Relaxed crystal structures

NaAlH4 (I41/a), relaxed in PBE:
{"group": "I4_1/a", "origin": 2, "cell": {"a": 5.009, "c": 11.126}, "sites": [["Na", "4a", 0, 0.25, 0.125], ["Al", "4b", 0, 0.25, 0.625], ["H", "16f", 0.235, 0.3907, 0.544]]}

NaAlH4 (Cmcm), relaxed in PBE:
{"group": "Cmcm", "cell": {"a": 5.643, "b": 8.467, "c": 7.427}, "sites": [["Na", "4a", 0, 0, 0], ["Al", "4c", 0, 0.3619, 0.25], ["H", "8f", 0, 0.2576, 0.0671], ["H", "8g", 0.2382, 0.4739, 0.25]]}

Na3AlH4I2 (Cmc21), relaxed in PBE:
{"group": "Cmc2_1", "cell": {"a": 16.4, "b": 9.212, "c": 8.474}, "sites": [["Na", "8b", 0.1864, 0.3352, 0.375], ["Na", "4a", 0, 0.2246, 0.9395], ["Al", "4a", 0, 0.1601, 0.5171], ["I", "8b", 0.1728, 0.353, 0.0092], ["H", "4a", 0, 0.2436, 0.6862], ["H", "4a", 0, -0.0142, 0.5474], ["H", "8b", 0.0805, 0.2052, 0.4168]]}

Na3AlH4I2 (Cmcm), relaxed in PBE:
{"group": "Cmcm", "cell": {"a": 18.794, "b": 8.834, "c": 6.744}, "sites": [["Na", "8g", 0.1839, 0.3598, 0.25], ["Na", "4c", 0, 0.872, 0.25], ["Al", "4c", 0, 0.2511, 0.25], ["I", "8g", 0.1664, 0.7158, 0.25], ["H", "8f", 0, 0.1319, 0.0654], ["H", "8g", 0.0704, 0.354, 0.25]]}

NaAlH4 (C2/m), relaxed in PBE:
{"group": "C2/m", "cell": {"a": 10.577, "b": 6.589, "c": 7.178, "beta": 96.98}, "sites": [["Na", "4i", 0.1165, 0, 0.2217], ["Al", "4i", 0.2107, 0, 0.7463], ["H", "4i", 0.0964, 0, 0.8839], ["H", "4i", 0.1409, 0, 0.5322], ["H", "8j", 0.2968, 0.2016, 0.7908]]}

NaAlH4 (P-1), relaxed in PBE:
{"group": "P-1", "cell": {"a": 5.706, "b": 6.519, "c": 6.926, "alpha": 101.49, "beta": 107.22, "gamma": 56.81}, "sites": [["Na", "2i", 0.0348, 0.2246, 0.2021], ["Al", "2i", 0.1936, 0.1585, 0.7314], ["H", "2i", 0.049, 0.0915, 0.8635], ["H", "2i", -0.0241, 0.2523, 0.5123], ["H", "2i", 0.502, 0.9163, 0.7097], ["H", "2i", 0.2365, 0.3798, 0.8593]]}

NaAlH4 (P3121), relaxed in PBE:
{"group": "P3_121", "cell": {"a": 5.445, "c": 12.765}, "sites": [["Na", "3a", 0.4515, 0, "1/3"], ["Al", "3b", 0.441, 0, "5/6"], ["H", "6c", 0.4217, 0.3507, 0.3991], ["H", "6c", 0.4033, 0.2714, 0.8618]]}

NaAlH4 (I-4), relaxed in PBE:
{"group": "I-4", "cell": {"a": 5.911, "c": 8.296}, "sites": [["Na", "2a", 0, 0, 0], ["Al", "2c", 0, 0.5, 0.25], ["H", "8g", 0.0939, 0.2948, 0.1375]]}

NaAlH4 (C2), relaxed in PBE:
{"group": "C2", "cell": {"a": 8.207, "b": 5.065, "c": 12.301, "beta": 104.77}, "sites": [["Na", "2a", 0, 0, 0], ["Na", "4c", 0.1297, 0.0029, 0.3366], ["Al", "2b", 0, 0.505, 0.5], ["Al", "4c", 0.2383, 0.999, 0.8318], ["H", "4c", 0.0587, 0.1431, 0.8309], ["H", "4c", 0.067, 0.3194, 0.6112], ["H", "4c", 0.1205, 0.7264, 0.1669], ["H", "4c", 0.1561, 0.6905, 0.4849], ["H", "4c", 0.2016, 0.8193, 0.7179], ["H", "4c", 0.2144, 0.3177, 0.0548]]}

NaAlO2 (Pna21), relaxed in PBE:
{"group": "Pna2_1", "cell": {"a": 5.467, "b": 7.057, "c": 5.286}, "sites": [["Na", "4a", 0.4292, 0.1227, 0.49], ["Al", "4a", 0.0612, 0.1259, 0.0053], ["O", "4a", 0.0329, 0.0777, 0.3344], ["O", "4a", 0.3747, 0.1734, 0.934]]}
